Relaxed crystal structures

Mn3Br8 (C2/m), relaxed in r2SCAN+U+rVV10:
{"group": "C2/m", "cell": {"a": 12.893, "b": 7.562, "c": 6.171, "beta": 93.06}, "sites": [["Mn", "2b", 0, 0.5, 0], ["Mn", "4e", 0.25, 0.25, 0], ["Br", "4i", 0.1743, 0, 0.2221], ["Br", "4i", 0.1679, 0.5, 0.2603], ["Br", "8j", 0.4126, 0.2478, 0.2383]]}

MnBr2 (P-3m1), relaxed in r2SCAN+U+rVV10:
{"group": "P-3m1", "cell": {"a": 7.726, "c": 6.098}, "sites": [["Mn", "3e", 0.5, 0, 0], ["Mn", "1b", 0, 0, 0.5], ["Br", "6i", 0.1691, 0.8309, 0.255], ["Br", "2d", "1/3", "2/3", 0.7624]]}

Mn3Br7 (P-1), relaxed in r2SCAN+U+rVV10:
{"group": "P-1", "cell": {"a": 6.499, "b": 6.561, "c": 6.708, "alpha": 96.57, "beta": 102.53, "gamma": 98.81}, "sites": [["Mn", "1a", 0, 0, 0], ["Mn", "2i", 0.8498, 0.4271, 0.7101], ["Br", "1h", 0.5, 0.5, 0.5], ["Br", "2i", 0.3463, 0.9081, 0.2193], ["Br", "2i", 0.208, 0.3527, 0.9313], ["Br", "2i", 0.0578, 0.7668, 0.6437]]}
